Relaxed crystal structures

La5Te5S2 (C2/m), relaxed in r2SCAN+rVV10:
{"group": "C2/m", "cell": {"a": 14.693, "b": 4.399, "c": 12.879, "beta": 106.78}, "sites": [["La", "2a", 0, 0, 0], ["La", "4i", 0.1066, 0, 0.4009], ["La", "4i", 0.3248, 0, 0.2005], ["Te", "2d", 0, 0.5, 0.5], ["Te", "4i", 0.2513, 0, 0.6469], ["Te", "4i", 0.3351, 0, 0.945], ["S", "4i", 0.0426, 0, 0.7941]]}

La4YTe7 (Cm), relaxed in r2SCAN+rVV10:
{"group": "Cm", "cell": {"a": 14.824, "b": 4.414, "c": 13.435, "beta": 105.02}, "sites": [["La", "2a", 0, 0, 0], ["La", "2a", 0.111, 0, 0.4336], ["La", "2a", 0.3032, 0, 0.2003], ["La", "2a", 0.6992, 0, 0.8126], ["Y", "2a", 0.8816, 0, 0.5787], ["Te", "2a", 0.0342, 0, 0.7782], ["Te", "2a", 0.2668, 0, 0.6548], ["Te", "2a", 0.3379, 0, 0.9551], ["Te", "2a", 0.4854, 0, 0.4998], ["Te", "2a", 0.6618, 0, 0.0557], ["Te", "2a", 0.7396, 0, 0.36], ["Te", "2a", 0.9635, 0, 0.2197]]}

La4YTe7 (C2/m), relaxed in r2SCAN+rVV10:
{"group": "C2/m", "cell": {"a": 14.665, "b": 4.416, "c": 13.577, "beta": 104.55}, "sites": [["Y", "2a", 0, 0, 0], ["La", "4i", 0.1153, 0, 0.4209], ["La", "4i", 0.3006, 0, 0.1859], ["Te", "2d", 0, 0.5, 0.5], ["Te", "4i", 0.0344, 0, 0.7908], ["Te", "4i", 0.256, 0, 0.653], ["Te", "4i", 0.3462, 0, 0.9527]]}

Ac5Te7 (C2/m), relaxed in r2SCAN+rVV10:
{"group": "C2/m", "cell": {"a": 15.561, "b": 4.598, "c": 13.925, "beta": 105.07}, "sites": [["Ac", "2a", 0, 0, 0], ["Ac", "4i", 0.1144, 0, 0.423], ["Ac", "4i", 0.3006, 0, 0.1894], ["Te", "2d", 0, 0.5, 0.5], ["Te", "4i", 0.0409, 0, 0.7833], ["Te", "4i", 0.2597, 0, 0.6515], ["Te", "4i", 0.3393, 0, 0.951]]}

La5Te7 (P-1), relaxed in r2SCAN+rVV10:
{"group": "P-1", "cell": {"a": 7.924, "b": 7.907, "c": 7.884, "alpha": 99.44, "beta": 99.77, "gamma": 99.4}, "sites": [["La", "1a", 0, 0, 0], ["La", "2i", 0.8519, 0.4302, 0.7175], ["La", "2i", 0.7053, 0.8512, 0.4208], ["Te", "1h", 0.5, 0.5, 0.5], ["Te", "2i", 0.9281, 0.2136, 0.3581], ["Te", "2i", 0.79, 0.6429, 0.073], ["Te", "2i", 0.6459, 0.0693, 0.7831]]}

La9InTe14 (P1), relaxed in r2SCAN+rVV10:
{"group": "P1", "cell": {"a": 7.819, "b": 8.969, "c": 13.554, "alpha": 90.07, "beta": 104.75, "gamma": 106.67}, "sites": [["La", "1a", 0, 0, 0], ["La", "1a", 0.0029, 0.4998, -0.0041], ["In", "1a", 0.257, 0.0625, 0.4166], ["La", "1a", 0.2593, 0.5656, 0.4186], ["La", "1a", 0.7998, 0.9515, 0.5665], ["La", "1a", 0.7893, 0.4436, 0.5674], ["La", "1a", 0.6095, 0.1498, 0.1826], ["La", "1a", 0.6142, 0.6554, 0.1802], ["La", "1a", 0.3897, 0.8481, 0.7874], ["La", "1a", 0.3898, 0.3452, 0.7879], ["Te", "1a", 0.0691, 0.2709, 0.5273], ["Te", "1a", 0.069, 0.7617, 0.5297], ["Te", "1a", 0.0856, 0.0207, 0.7837], ["Te", "1a", 0.0879, 0.521, 0.7828], ["Te", "1a", 0.9254, 0.9835, 0.215], ["Te", "1a", 0.9329, 0.4812, 0.215], ["Te", "1a", 0.5554, 0.1357, 0.6471], ["Te", "1a", 0.5562, 0.6404, 0.6453], ["Te", "1a", 0.5061, 0.8696, 0.3421], ["Te", "1a", 0.5055, 0.3835, 0.3409], ["Te", "1a", 0.6793, 0.1701, 0.9421], ["Te", "1a", 0.6809, 0.6688, 0.9393], ["Te", "1a", 0.3229, 0.8309, 0.0387], ["Te", "1a", 0.3248, 0.3302, 0.0388]]}
